Relaxed point defects in SnMgAu2O4 (C2/c)

Each is one defect in a periodic cell, named by the atoms that it adds and removes. Nearby atoms may have rearranged, and its site needn't be the most stable one. Unless it was free, the lattice is the bulk crystal's, which may come from another functional.

Au in place of one Mg atom (Au21Mg9O40Sn10, charge +1), loosely relaxed in r2SCAN:
80
Lattice="7.9905 3.1667 -5.2206 6.4288 -9.5001 0.028 -3.3054 3.1667 -10.5251" pbc="T T T"
Sn 10.704 -2.42 -14.406
Au 7.455 -0.907 -14.381
Au 7.442 2.457 -14.422
Mg 4.283 3.9 -14.445
O 9.469 -4.006 -13.821
O 9.355 -1.076 -13.724
O 4.735 -2.351 -12.374
O 4.784 0.8 -12.429
O 4.748 3.973 -12.409
Sn 9.94 -4.023 -11.778
Au 6.692 -2.394 -11.757
Sn 3.569 -0.782 -11.816
Mg 9.905 -0.805 -11.774
Au 6.777 0.808 -11.832
Mg 3.518 2.429 -11.818
Au 0.329 3.943 -11.82
Au 6.696 3.969 -11.796
O 2.306 -2.357 -11.22
O 8.688 -2.438 -11.171
O 2.276 0.767 -11.233
O 8.732 0.812 -11.215
O 2.279 3.976 -11.208
O 4.042 -4.156 -9.815
O 4.119 -0.501 -9.839
O -2.45 2.353 -9.803
O 3.977 2.438 -9.789
O 10.424 -3.916 -9.732
Au 5.972 -4.041 -9.193
Au 2.73 -2.401 -9.189
Au 6.055 -0.682 -9.193
Sn 2.755 0.933 -9.19
Au -0.455 2.375 -9.19
Au 5.936 2.418 -9.189
Mg 9.175 -5.544 -9.147
Sn 9.188 -2.327 -9.147
O 7.938 -3.915 -8.569
O 7.978 -0.804 -8.558
O 1.417 -0.585 -8.58
O 1.506 2.413 -8.58
O 7.932 2.405 -8.589
O 3.165 -2.374 -7.159
O 3.197 -5.598 -7.14
O 9.619 -5.514 -7.109
O 9.638 -2.412 -7.099
O 3.196 0.761 -7.141
Au 5.137 -2.382 -6.564
Sn 1.917 -0.795 -6.557
Mg 1.95 2.431 -6.55
Au 5.184 -5.549 -6.537
Au 11.577 -5.545 -6.519
Sn 8.378 -4.01 -6.529
Mg 8.391 -0.754 -6.541
Au 5.191 0.783 -6.548
Sn 8.387 2.309 -6.543
O 7.127 -2.41 -5.97
O 0.695 0.788 -5.965
O 7.149 0.799 -5.96
O 13.57 -5.592 -5.931
O 7.139 -5.516 -5.935
O 8.821 -7.138 -4.493
O 2.419 -3.978 -4.545
O 8.807 -3.927 -4.487
O 2.419 -0.755 -4.535
O 8.814 -0.815 -4.525
Au 10.781 -7.162 -3.893
Au 4.417 -7.114 -3.895
Mg 7.585 -5.577 -3.902
Au 4.367 -3.959 -3.924
Mg 1.199 -2.408 -3.943
Sn 7.585 -2.322 -3.926
Au 4.405 -0.796 -3.935
Sn 1.171 0.844 -3.928
O 6.371 -7.14 -3.294
O 6.351 -3.922 -3.312
O 6.353 -0.82 -3.324
O 1.639 -2.359 -1.913
O 1.647 0.739 -1.899
Mg 6.853 -7.125 -1.288
Au 3.637 -5.551 -1.281
Au 3.592 -2.379 -1.308

Au in place of one Mg atom (Au21Mg9O40Sn10, charge -1), loosely relaxed in r2SCAN:
80
Lattice="7.9905 3.1667 -5.2206 6.4288 -9.5001 0.028 -3.3054 3.1667 -10.5251" pbc="T T T"
Au 7.447 -0.922 -14.369
Au 7.394 2.482 -14.423
Mg 4.277 3.895 -14.448
O 9.498 -4.025 -13.829
O 9.279 -1.236 -13.622
O 4.764 -2.341 -12.392
O 4.766 0.806 -12.448
O 4.745 3.964 -12.405
Sn 9.945 -4.013 -11.788
Sn 3.568 -0.798 -11.792
Mg 9.899 -0.792 -11.772
Au 6.754 0.82 -11.834
Mg 3.516 2.426 -11.81
Au 0.341 3.935 -11.841
Au 6.692 3.98 -11.782
Au 6.708 -2.397 -11.749
O 2.338 -2.371 -11.315
O 2.265 0.777 -11.239
O 8.699 0.817 -11.198
O 2.287 3.987 -11.21
O 8.697 -2.45 -11.135
O 4.191 -4.386 -9.956
O 4.173 -0.373 -9.887
O -2.461 2.303 -9.799
O 3.959 2.458 -9.78
O 10.439 -3.916 -9.733
Sn 2.743 -5.545 -9.188
Au 6.016 -4.068 -9.194
Au 2.714 -2.438 -9.198
Au 6.063 -0.676 -9.192
Mg 9.175 0.763 -9.167
Sn 2.728 0.929 -9.185
Au -0.458 2.379 -9.192
Au 5.921 2.425 -9.182
Mg 9.179 -5.53 -9.147
Sn 9.213 -2.326 -9.129
O 7.922 2.404 -8.583
O 1.511 2.465 -8.585
O 7.968 -3.901 -8.549
O 7.986 -0.815 -8.548
O 1.286 -0.373 -8.491
O 3.217 -5.602 -7.128
O 9.623 -5.507 -7.102
O 3.125 -2.374 -7.079
O 9.643 -2.405 -7.078
O 3.195 0.777 -7.133
Au 5.12 -2.381 -6.587
Sn 1.897 -0.804 -6.59
Mg 1.95 2.429 -6.556
Au 5.197 -5.55 -6.523
Au 11.583 -5.54 -6.521
Sn 8.384 -4.004 -6.519
Mg 8.378 -0.756 -6.544
Au 5.182 0.785 -6.55
Sn 8.39 2.311 -6.532
O 7.115 -2.417 -5.982
O 7.142 0.794 -5.972
O 13.568 -5.599 -5.942
O 7.155 -5.517 -5.923
O 0.689 0.804 -5.948
O 8.839 -7.139 -4.494
O 2.417 -3.97 -4.536
O 8.802 -3.914 -4.489
O 2.4 -0.763 -4.549
O 8.778 -0.83 -4.546
Au 10.807 -7.166 -3.899
Au 4.436 -7.109 -3.897
Mg 7.602 -5.577 -3.894
Au 4.371 -3.95 -3.923
Sn 7.554 -2.327 -3.932
Au 4.386 -0.796 -3.938
Sn 1.178 0.838 -3.943
O 6.396 -7.142 -3.298
O 6.354 -3.929 -3.313
O 6.338 -0.817 -3.32
O 1.63 -2.363 -1.918
O 1.662 0.709 -1.937
Mg 6.88 -7.122 -1.289
Au 3.647 -5.54 -1.264
Au 3.586 -2.373 -1.311

Au in place of one Sn atom (Au21Mg10O40Sn9, charge -1), loosely relaxed in r2SCAN:
80
Lattice="7.9905 3.1667 -5.2206 6.4288 -9.5001 0.028 -3.3054 3.1667 -10.5251" pbc="T T T"
Au 7.589 -0.83 -14.409
Au 7.491 2.375 -14.434
Mg 4.296 3.967 -14.429
O 9.51 -3.897 -13.765
O 9.527 -0.829 -13.757
O 4.737 -2.37 -12.409
O 4.764 0.755 -12.378
O 4.759 3.973 -12.398
Au 6.689 -2.393 -11.779
Sn 3.512 -0.853 -11.819
Au 6.773 0.765 -11.801
Mg 3.516 2.425 -11.809
Au 0.35 3.969 -11.847
Au 6.725 3.955 -11.827
Sn 9.999 -3.984 -11.72
O 2.275 -2.361 -11.228
O 8.666 -2.414 -11.157
O 2.264 0.749 -11.246
O 8.737 0.782 -11.205
O 2.301 3.991 -11.215
O 3.932 -3.996 -9.847
O 3.967 -0.771 -9.776
O 3.949 2.345 -9.781
O -2.477 2.439 -9.849
O 10.359 -3.968 -9.628
Mg 9.122 -5.585 -9.152
Au 2.734 -5.502 -9.188
Au 5.863 -3.994 -9.178
Mg 2.736 -2.459 -9.196
Au 5.96 -0.801 -9.162
Sn 2.719 0.83 -9.2
Mg 9.158 0.755 -9.156
Au 5.94 2.349 -9.244
Au -0.497 2.414 -9.219
Sn 9.143 -2.332 -9.134
O 7.954 2.373 -8.686
O 7.862 -3.918 -8.554
O 1.495 -0.783 -8.619
O 1.473 2.334 -8.61
O 7.912 -0.812 -8.544
O 3.203 -2.366 -7.166
O 3.194 0.747 -7.163
O 9.569 -5.538 -7.133
O 9.608 -2.403 -7.088
O 3.217 -5.564 -6.669
Au 11.556 -5.565 -6.686
Au 5.157 -2.381 -6.553
Sn 1.965 -0.862 -6.574
Mg 1.955 2.401 -6.571
Sn 8.324 2.359 -6.589
Mg 2.016 -3.962 -6.515
Sn 8.379 -4.006 -6.527
Mg 8.374 -0.735 -6.523
Au 5.183 0.79 -6.542
Au 5.207 -5.556 -6.38
O 13.544 -5.556 -6.401
O 0.733 0.748 -6.011
O 7.191 -5.532 -5.927
O 7.145 -2.407 -5.933
O 7.138 0.813 -5.933
O 8.882 -7.158 -4.52
O 8.879 -3.909 -4.48
O 2.444 -0.766 -4.543
O 8.834 -0.789 -4.495
O 2.38 -3.955 -4.439
Sn 1.194 0.838 -3.963
Au 4.405 -7.13 -3.907
Au 10.845 -7.088 -3.899
Mg 7.652 -5.58 -3.918
Au 4.358 -3.934 -3.888
Sn 7.621 -2.314 -3.898
Au 4.429 -0.783 -3.924
O 6.407 -7.115 -3.412
O 6.377 -3.917 -3.335
O 6.386 -0.801 -3.31
O 1.595 -2.333 -1.897
O 1.675 0.751 -1.941
Mg 6.766 -7.125 -1.344
Au 3.617 -5.544 -1.283
Au 3.559 -2.357 -1.305

Au in place of one Sn atom (Au21Mg10O40Sn9, charge -2, atomic moments summing to 1 μB), relaxed in r2SCAN:
80
Lattice="7.9905 3.1667 -5.2206 6.4288 -9.5001 0.028 -3.3054 3.1667 -10.5251" pbc="T T T"
Au 7.559 -0.78 -14.391
Au 7.489 2.375 -14.433
Mg 4.296 3.967 -14.43
O 9.445 -4.032 -13.739
O 9.456 -0.698 -13.721
O 4.736 -2.348 -12.438
O 4.762 0.754 -12.381
O 4.766 3.955 -12.386
Sn 9.977 -3.994 -11.757
Au 6.688 -2.38 -11.8
Sn 3.511 -0.85 -11.819
Au 6.767 0.775 -11.785
Mg 3.519 2.423 -11.806
Au 0.355 3.949 -11.825
Au 6.725 3.949 -11.816
O 8.659 -2.415 -11.161
O 2.266 -2.345 -11.241
O 2.266 0.755 -11.243
O 8.731 0.802 -11.182
O 2.305 3.972 -11.188
O 4.011 -3.85 -9.893
O -2.419 2.321 -9.869
O 3.965 -0.748 -9.778
O 3.961 2.343 -9.775
O 10.362 -3.968 -9.645
Au 2.736 -5.469 -9.188
Au 5.897 -3.937 -9.203
Mg 2.735 -2.46 -9.195
Au 5.961 -0.798 -9.164
Sn 2.722 0.837 -9.196
Mg 9.157 0.755 -9.153
Au 5.951 2.345 -9.229
Au -0.471 2.367 -9.233
Mg 9.14 -5.583 -9.147
Sn 9.152 -2.335 -9.148
O 7.962 2.371 -8.667
O 7.887 -3.925 -8.554
O 1.495 -0.758 -8.613
O 7.916 -0.82 -8.551
O 1.491 2.345 -8.597
O 3.205 -2.352 -7.152
O 3.193 0.754 -7.156
O 9.58 -5.537 -7.121
O 9.608 -2.407 -7.097
O 3.199 -5.568 -6.669
Au 11.572 -5.57 -6.672
Sn 1.962 -0.858 -6.572
Mg 1.955 2.403 -6.565
Sn 8.349 2.35 -6.551
Mg 1.992 -3.958 -6.545
Sn 8.38 -4.009 -6.53
Au 5.157 -2.383 -6.549
Mg 8.376 -0.741 -6.53
Au 5.184 0.781 -6.545
Au 5.189 -5.56 -6.395
O 13.564 -5.561 -6.405
O 0.732 0.751 -6.002
O 7.18 -5.531 -5.94
O 7.145 -2.41 -5.94
O 7.136 0.794 -5.949
O 8.859 -7.154 -4.521
O 2.376 -3.951 -4.454
O 8.859 -3.919 -4.489
O 2.442 -0.758 -4.54
O 8.831 -0.809 -4.502
Au 4.401 -7.131 -3.909
Au 10.812 -7.145 -3.873
Mg 7.635 -5.579 -3.928
Au 4.351 -3.935 -3.899
Sn 7.617 -2.324 -3.901
Au 4.429 -0.794 -3.922
Sn 1.185 0.838 -3.949
O 6.4 -7.113 -3.401
O 6.365 -3.915 -3.339
O 6.387 -0.818 -3.308
O 1.601 -2.35 -1.916
O 1.684 0.75 -1.937
Mg 6.787 -7.118 -1.318
Au 3.613 -5.547 -1.292
Au 3.564 -2.373 -1.318

Sn in place of one O atom (Au20Mg10O39Sn11, charge +2), loosely relaxed in r2SCAN:
80
Lattice="7.9905 3.1667 -5.2206 6.4288 -9.5001 0.028 -3.3054 3.1667 -10.5251" pbc="T T T"
Au 7.558 -0.699 -14.423
Au 7.46 2.402 -14.448
Mg 4.317 3.935 -14.449
O 9.543 -3.907 -13.821
O 9.493 -0.797 -13.824
O 4.78 -2.301 -12.356
O 4.728 0.788 -12.393
O 4.78 3.951 -12.392
Sn 10.011 -3.982 -11.781
Au 6.74 -2.335 -11.785
Sn 3.489 -0.807 -11.823
Mg 9.798 -0.657 -11.793
Au 6.705 0.84 -11.794
Mg 3.482 2.435 -11.82
Au 0.316 3.989 -11.839
O 8.736 -2.356 -11.256
O 2.238 -2.334 -11.29
O 2.279 4.017 -11.276
O 2.229 0.784 -11.244
O 8.654 0.883 -11.19
O 3.942 -3.891 -9.907
O -2.435 2.38 -9.867
O 3.932 -0.736 -9.784
O 3.932 2.378 -9.777
O 10.255 -3.918 -9.726
Sn 2.743 -5.458 -9.268
Mg 9.057 -5.565 -9.191
Au 5.841 -3.944 -9.17
Mg 2.705 -2.385 -9.226
Sn 9.096 -2.316 -9.171
Au 5.925 -0.766 -9.191
Mg 9.126 0.758 -9.176
Sn 2.694 0.862 -9.203
Au -0.478 2.382 -9.214
Au 5.902 2.36 -9.202
O 7.88 -0.802 -8.588
O 1.452 -0.736 -8.621
O 1.459 2.368 -8.576
O 7.902 2.436 -8.606
Au 11.976 -4.453 -8.474
O 7.821 -3.932 -8.537
O 3.139 -2.346 -7.181
O 3.188 0.755 -7.166
O 9.56 -5.533 -7.082
Au 4.116 -5.37 -7.092
O 9.58 -2.412 -7.127
Au 5.092 -2.416 -6.575
Sn 1.941 -0.819 -6.584
Mg 8.351 -0.76 -6.554
Au 5.181 0.748 -6.572
Au -1.263 0.802 -6.568
Sn 8.366 2.299 -6.565
Mg 1.99 2.391 -6.555
Sn 8.33 -4.011 -6.518
Au 11.46 -5.71 -6.272
O 7.081 -2.438 -5.951
O 0.719 0.791 -5.962
O 7.128 0.796 -5.964
O 13.536 -5.603 -5.946
O 7.224 -5.582 -5.752
Sn 5.395 -6.191 -5
O 8.971 -7.245 -4.508
O 2.369 -3.962 -4.536
O 8.883 -3.841 -4.491
O 2.425 -0.795 -4.539
O 8.818 -0.8 -4.533
Au 10.89 -7.211 -3.866
Au 4.329 -3.864 -3.912
Sn 7.581 -2.291 -3.913
Au 4.414 -0.801 -3.932
Sn 1.25 0.805 -3.929
Mg 8.078 -5.577 -3.812
O 6.531 -7.035 -3.436
O 6.342 -3.887 -3.335
O 6.361 -0.775 -3.326
O 1.605 -2.372 -1.95
O 1.61 0.766 -1.896
Mg 6.813 -7.043 -1.353
Au 3.588 -5.511 -1.343
Au 3.551 -2.371 -1.332

Sn in place of one O atom (Au20Mg10O39Sn11, charge +1, atomic moments summing to 0.8 μB), loosely relaxed in r2SCAN:
80
Lattice="7.9905 3.1667 -5.2206 6.4288 -9.5001 0.028 -3.3054 3.1667 -10.5251" pbc="T T T"
Au 7.458 2.399 -14.453
Au 7.56 -0.69 -14.429
Mg 4.319 3.932 -14.45
O 9.546 -3.927 -13.825
O 9.493 -0.784 -13.83
O 4.783 -2.285 -12.356
O 4.728 0.792 -12.392
O 4.776 3.947 -12.396
Sn 9.993 -3.985 -11.785
Au 6.74 -2.312 -11.798
Sn 3.486 -0.804 -11.822
Mg 9.814 -0.657 -11.799
Au 6.706 0.844 -11.793
Mg 3.483 2.436 -11.82
Au 0.31 3.975 -11.833
O 2.241 -2.319 -11.28
O 8.728 -2.329 -11.274
O 2.271 4 -11.28
O 2.226 0.787 -11.246
O 8.659 0.882 -11.195
O 3.942 -3.877 -9.921
O -2.428 2.352 -9.87
O 10.218 -3.909 -9.752
O 3.93 -0.726 -9.78
O 3.927 2.375 -9.781
Mg 9.07 -5.557 -9.19
Sn 2.759 -5.456 -9.249
Au 5.833 -3.938 -9.177
Mg 2.705 -2.381 -9.233
Sn 9.092 -2.32 -9.179
Au 5.922 -0.76 -9.192
Mg 9.124 0.761 -9.177
Sn 2.69 0.869 -9.206
Au -0.478 2.372 -9.213
Au 5.905 2.368 -9.201
O 7.879 -0.799 -8.595
O 1.45 -0.731 -8.623
O 1.457 2.372 -8.577
O 7.918 2.432 -8.605
O 7.803 -3.934 -8.537
Au 12.012 -4.441 -8.415
O 3.138 -2.338 -7.189
O 3.184 0.758 -7.171
O 9.547 -5.534 -7.092
Au 4.152 -5.423 -7.085
O 9.553 -2.414 -7.128
Au 5.089 -2.41 -6.577
Sn 1.939 -0.815 -6.587
Mg 8.346 -0.767 -6.558
Au 5.18 0.746 -6.581
Au -1.265 0.799 -6.573
Sn 8.364 2.3 -6.562
Mg 1.978 2.397 -6.555
Sn 8.311 -4.021 -6.519
Au 11.445 -5.73 -6.253
O 0.721 0.79 -5.964
O 7.126 0.788 -5.969
O 13.541 -5.616 -5.922
O 7.074 -2.434 -5.947
O 7.232 -5.584 -5.727
Sn 5.363 -6.202 -4.956
O 9.003 -7.261 -4.532
O 2.364 -3.954 -4.536
O 8.883 -3.837 -4.49
O 2.427 -0.797 -4.544
O 8.815 -0.804 -4.536
Au 10.904 -7.234 -3.87
Au 4.321 -3.854 -3.903
Sn 7.579 -2.294 -3.914
Au 4.415 -0.805 -3.932
Sn 1.26 0.811 -3.927
Mg 8.095 -5.589 -3.82
O 6.626 -7.01 -3.437
O 6.335 -3.874 -3.33
O 6.362 -0.777 -3.327
O 1.601 -2.379 -1.949
O 1.611 0.758 -1.889
Mg 6.799 -7.041 -1.364
Au 3.572 -5.499 -1.33
Au 3.546 -2.373 -1.329

Sn in place of one Mg atom (Au20Mg9O40Sn11, charge +2), loosely relaxed in r2SCAN:
80
Lattice="7.9905 3.1667 -5.2206 6.4288 -9.5001 0.028 -3.3054 3.1667 -10.5251" pbc="T T T"
Sn 10.721 -2.419 -14.408
Au 7.499 -0.793 -14.416
Au 7.464 2.372 -14.444
Mg 4.281 3.908 -14.439
O 9.455 -3.937 -13.822
O 9.507 -0.8 -13.835
O 4.728 -2.356 -12.385
O 4.778 0.776 -12.398
O 4.741 3.99 -12.417
Sn 3.55 -0.798 -11.861
Sn 9.933 -4.018 -11.774
Au 6.701 -2.38 -11.795
Au 6.772 0.795 -11.794
Mg 3.524 2.427 -11.82
Au 0.325 3.948 -11.804
Au 6.695 3.967 -11.81
Mg 9.927 -0.792 -11.734
O 8.698 -2.411 -11.204
O 2.291 -2.348 -11.194
O 2.292 0.731 -11.212
O 8.741 0.808 -11.206
O 2.284 3.967 -11.205
O 3.95 -3.968 -9.756
O -2.439 2.393 -9.8
O 3.986 2.364 -9.79
O 10.414 -3.917 -9.742
O 3.98 -0.789 -9.749
Mg 9.18 -5.563 -9.151
Au 5.957 -3.958 -9.172
Sn 2.736 -2.401 -9.186
Sn 9.176 -2.327 -9.154
Au 6.007 -0.795 -9.151
Sn 2.743 0.899 -9.186
Au -0.452 2.37 -9.187
Au 5.943 2.378 -9.181
Mg 9.182 0.755 -9.147
O 7.939 -3.928 -8.581
O 1.499 -0.787 -8.622
O 7.957 -0.803 -8.567
O 1.504 2.365 -8.581
O 7.931 2.411 -8.581
O 3.178 -5.562 -7.163
O 3.182 -2.35 -7.179
O 3.187 0.731 -7.157
O 9.62 -5.527 -7.12
O 9.619 -2.411 -7.111
Au 5.18 -5.538 -6.55
Au 5.173 -2.379 -6.559
Mg 1.946 2.428 -6.552
Au 11.579 -5.544 -6.516
Sn 8.383 -4.015 -6.534
Au 11.594 -2.383 -6.509
Sn 1.929 -0.799 -6.51
Mg 8.387 -0.751 -6.539
Au 5.19 0.784 -6.544
Sn 8.39 2.316 -6.543
O 7.15 -2.407 -5.964
O 0.698 0.773 -5.978
O 13.58 -5.563 -5.909
O 7.139 -5.518 -5.949
O 7.148 0.818 -5.945
O 8.818 -7.141 -4.503
O 2.411 -3.975 -4.531
O 8.824 -3.93 -4.483
O 2.421 -0.751 -4.508
O 8.82 -0.802 -4.513
Au 4.409 -7.118 -3.913
Au 10.771 -7.125 -3.901
Mg 7.586 -5.578 -3.924
Au 4.363 -3.955 -3.93
Sn 7.598 -2.318 -3.927
Au 4.414 -0.792 -3.911
Sn 1.168 0.85 -3.924
O 6.365 -7.135 -3.31
O 6.353 -3.922 -3.335
O 6.368 -0.821 -3.312
O 1.635 -2.357 -1.904
O 1.636 0.759 -1.881
Mg 6.837 -7.12 -1.329
Au 3.593 -2.386 -1.298

Sn in place of one Au atom (Au19Mg10O40Sn11, charge +1), loosely relaxed in r2SCAN:
80
Lattice="7.9905 3.1667 -5.2206 6.4288 -9.5001 0.028 -3.3054 3.1667 -10.5251" pbc="T T T"
Sn 10.674 -2.327 -14.42
Au 7.536 -0.755 -14.416
Au 7.486 2.396 -14.435
Mg 4.296 3.922 -14.437
O 9.459 -3.963 -13.87
O 9.48 -0.776 -13.847
O 4.733 -2.356 -12.396
O 4.747 0.766 -12.387
O 4.735 3.999 -12.398
Sn 9.871 -4.011 -11.812
Au 6.67 -2.383 -11.779
Sn 3.507 -0.834 -11.813
Mg 9.873 -0.759 -11.81
Au 6.738 0.815 -11.793
Mg 3.513 2.411 -11.812
Au 0.308 3.942 -11.813
O 2.29 -2.358 -11.222
O 8.641 -2.417 -11.183
O 2.261 0.758 -11.231
O 8.696 0.82 -11.194
O 2.262 3.96 -11.212
O 3.965 -3.994 -9.758
O 10.4 -3.915 -9.765
O 3.974 -0.754 -9.768
O -2.454 2.422 -9.78
O 3.96 2.353 -9.783
Mg 9.164 -5.579 -9.163
Mg 2.742 -2.407 -9.19
Sn 9.147 -2.331 -9.16
Au 5.97 -0.785 -9.17
Sn 2.728 0.842 -9.186
Mg 9.156 0.752 -9.163
Au 5.923 2.373 -9.187
Au 5.914 -3.989 -9.13
Au -0.466 2.406 -9.146
O 7.918 -3.935 -8.551
O 1.487 -0.752 -8.606
O 7.929 -0.812 -8.562
O 1.502 2.361 -8.568
O 7.914 2.404 -8.575
O 3.062 -5.578 -7.17
O 9.67 -5.518 -7.162
O 3.182 -2.371 -7.15
O 9.648 -2.392 -7.121
O 3.209 0.744 -7.141
Au 11.615 -5.538 -6.578
Au 5.153 -2.415 -6.569
Sn 1.952 -0.843 -6.564
Au -1.29 0.837 -6.595
Au 5.206 0.766 -6.553
Sn 8.464 -4.003 -6.518
Mg 8.385 -0.755 -6.536
Sn 8.393 2.32 -6.529
Mg 2.03 2.41 -6.546
Sn 5.192 -5.518 -6.373
O 7.149 -2.433 -5.959
O 0.706 0.766 -5.987
O 13.579 -5.573 -5.942
O 7.274 -5.522 -5.913
O 7.16 0.804 -5.946
O 2.396 -3.99 -4.555
O 8.842 -7.175 -4.487
O 8.863 -3.895 -4.464
O 2.411 -0.77 -4.521
O 8.831 -0.802 -4.504
Au 4.414 -7.11 -3.954
Au 4.367 -3.963 -3.977
Au 10.792 -7.156 -3.926
Mg 7.682 -5.581 -3.888
Sn 7.598 -2.316 -3.909
Au 4.406 -0.801 -3.924
Sn 1.164 0.827 -3.939
O 6.372 -7.137 -3.337
O 6.358 -3.929 -3.344
O 6.362 -0.812 -3.318
O 1.631 -2.358 -1.912
O 1.629 0.756 -1.892
Mg 6.824 -7.09 -1.284
Au 3.648 -5.526 -1.309
Au 3.584 -2.378 -1.318

Mg in place of one Sn atom (Au40Mg21O80Sn19, charge -2), relaxed in r2SCAN:
160
Lattice="1.5617 -12.6668 -5.2486 -11.2959 -6.3334 -5.3045 9.5521 3.1667 -10.4692" pbc="T T T"
Mg -0.571 -14.982 -19.711
O -0.11 -11.845 -17.665
O -0.11 -8.739 -17.658
O -0.119 -15.071 -17.638
O 6.312 -11.917 -17.636
Mg -1.342 -13.459 -17.156
Au 1.846 -11.873 -17.073
Sn -1.354 -10.353 -17.093
Au 1.889 -8.71 -17.06
Mg -1.351 -7.075 -17.086
Mg 5.098 -10.254 -17.05
O -2.619 -15.074 -16.498
O -2.582 -11.86 -16.486
O 3.842 -11.904 -16.476
O 3.855 -8.695 -16.463
O -0.902 -13.47 -15.06
O -0.905 -7.145 -15.055
O -0.894 -10.254 -15.037
O 5.54 -10.31 -15.019
O 5.543 -7.087 -15.006
O -0.883 -3.964 -15.039
Au -5.373 -16.628 -14.482
Sn -2.123 -14.996 -14.485
Au 1.057 -13.453 -14.459
Mg -2.129 -11.92 -14.47
Sn -2.134 -8.651 -14.465
Au 1.056 -7.13 -14.455
Mg -2.134 -5.522 -14.463
Au 1.08 -3.976 -14.459
Sn 4.31 -11.823 -14.431
Au 1.106 -10.288 -14.438
Au 7.514 -10.305 -14.411
Mg 4.312 -8.748 -14.43
Au 7.564 -7.111 -14.395
Sn 4.293 -5.495 -14.437
O -3.358 -13.484 -13.864
O -3.375 -10.262 -13.884
O -3.366 -7.149 -13.871
O 3.056 -7.099 -13.855
O -3.382 -3.964 -13.886
O 3.071 -10.314 -13.837
O 9.48 -7.135 -13.805
O 3.054 -3.986 -13.85
O -1.673 -15.078 -12.422
O -1.683 -11.857 -12.431
O 4.761 -11.913 -12.383
O -1.675 -8.745 -12.413
O 4.738 -8.693 -12.399
O 4.751 -5.575 -12.387
O -1.676 -5.548 -12.418
O 4.735 -2.362 -12.406
Au -6.153 -15.05 -11.862
Au -6.154 -8.712 -11.864
Sn -2.897 -3.972 -11.906
Mg -2.91 -13.426 -11.838
Au -6.105 -11.882 -11.839
Au 0.279 -11.878 -11.829
Sn -2.913 -10.342 -11.839
Mg 3.515 -10.259 -11.803
Au 0.322 -8.712 -11.812
Au 6.698 -8.709 -11.798
Sn 3.513 -7.176 -11.808
Mg -2.915 -7.071 -11.843
Au 0.278 -5.554 -11.83
Au 6.753 -5.545 -11.787
Mg 3.495 -3.923 -11.82
Au 0.286 -2.383 -11.817
Au 6.7 -2.386 -11.808
Sn 3.495 -0.848 -11.82
Au 6.748 0.773 -11.792
O -4.152 -15.077 -11.261
O -4.157 -8.744 -11.259
O -4.141 -11.859 -11.24
O 2.276 -11.912 -11.226
O 2.285 -8.692 -11.21
O 2.274 -5.58 -11.23
O -4.128 -5.506 -11.249
O 2.267 -2.36 -11.224
O 8.7 -2.417 -11.207
O 8.703 0.782 -11.204
O -8.881 -16.633 -9.84
O -2.463 -13.487 -9.805
O -8.879 -13.426 -9.814
O -2.453 -10.258 -9.791
O 3.961 -10.319 -9.779
O -2.463 -7.15 -9.807
O 3.976 -7.094 -9.761
O 3.958 -3.977 -9.782
O -2.457 -3.929 -9.801
O 3.97 -0.767 -9.77
Au -6.966 -16.614 -9.252
Sn -3.702 -15.001 -9.212
Au -6.883 -13.456 -9.214
Au -0.495 -13.465 -9.203
Mg -3.681 -11.917 -9.202
Sn 2.725 -11.832 -9.162
Au -6.933 -10.294 -9.229
Au -0.453 -10.287 -9.187
Mg 2.733 -8.757 -9.174
Sn -3.696 -8.659 -9.212
Au -6.885 -7.121 -9.224
Au -0.501 -7.127 -9.206
Au 5.976 -7.129 -9.161
Mg -3.686 -5.567 -9.235
Sn 2.732 -5.495 -9.184
Au -0.467 -3.961 -9.194
Au 5.923 -3.961 -9.182
Mg 2.72 -2.414 -9.195
Au 5.97 -0.799 -9.169
O -4.917 -13.476 -8.615
O -4.931 -10.263 -8.631
O 1.505 -10.306 -8.584
O -4.922 -7.139 -8.627
O 1.496 -7.092 -8.604
O 1.5 -3.982 -8.59
O -4.937 -3.924 -8.632
O 1.495 -0.754 -8.606
O -3.228 -11.854 -7.173
O -9.688 -8.673 -7.207
O -3.239 -8.737 -7.168
O 3.183 -8.695 -7.158
O -3.242 -5.525 -7.19
O 3.18 -2.361 -7.159
O 3.22 -11.909 -7.149
O 3.193 -5.578 -7.137
Au -1.247 -11.881 -6.583
Sn -4.461 -10.346 -6.578
Au -7.725 -8.709 -6.614
Au -1.243 -8.707 -6.57
Mg -4.477 -7.088 -6.593
Au -7.658 -5.542 -6.599
Au -1.28 -5.548 -6.587
Sn -4.473 -4.012 -6.594
Mg 1.949 -3.924 -6.557
Au -1.238 -2.379 -6.568
Sn 1.953 -0.844 -6.558
Mg 1.942 -10.296 -6.49
Sn 1.955 -7.191 -6.549
Au 5.207 0.794 -6.538
O 0.72 -11.908 -6.011
O -5.718 -8.749 -6.017
O 0.711 -8.682 -5.977
O 0.717 -5.576 -5.985
O -5.699 -5.526 -5.999
O 0.722 -2.359 -5.963
O -4.031 -7.143 -4.56
O 2.399 -3.977 -4.525
O -4.017 -3.93 -4.545
O 2.416 -0.76 -4.519
Au -2.065 -7.127 -3.96
Mg -5.274 -5.585 -3.968
Mg 1.172 -8.847 -3.934
Sn 1.175 -5.505 -3.933
Au -2.019 -3.966 -3.946
Mg 1.165 -2.405 -3.916
O -0.067 -7.095 -3.361
O -6.509 -3.928 -3.394
O -0.064 -0.765 -3.351
O -0.056 -3.986 -3.349
Sn 0.374 -0.809 -1.245
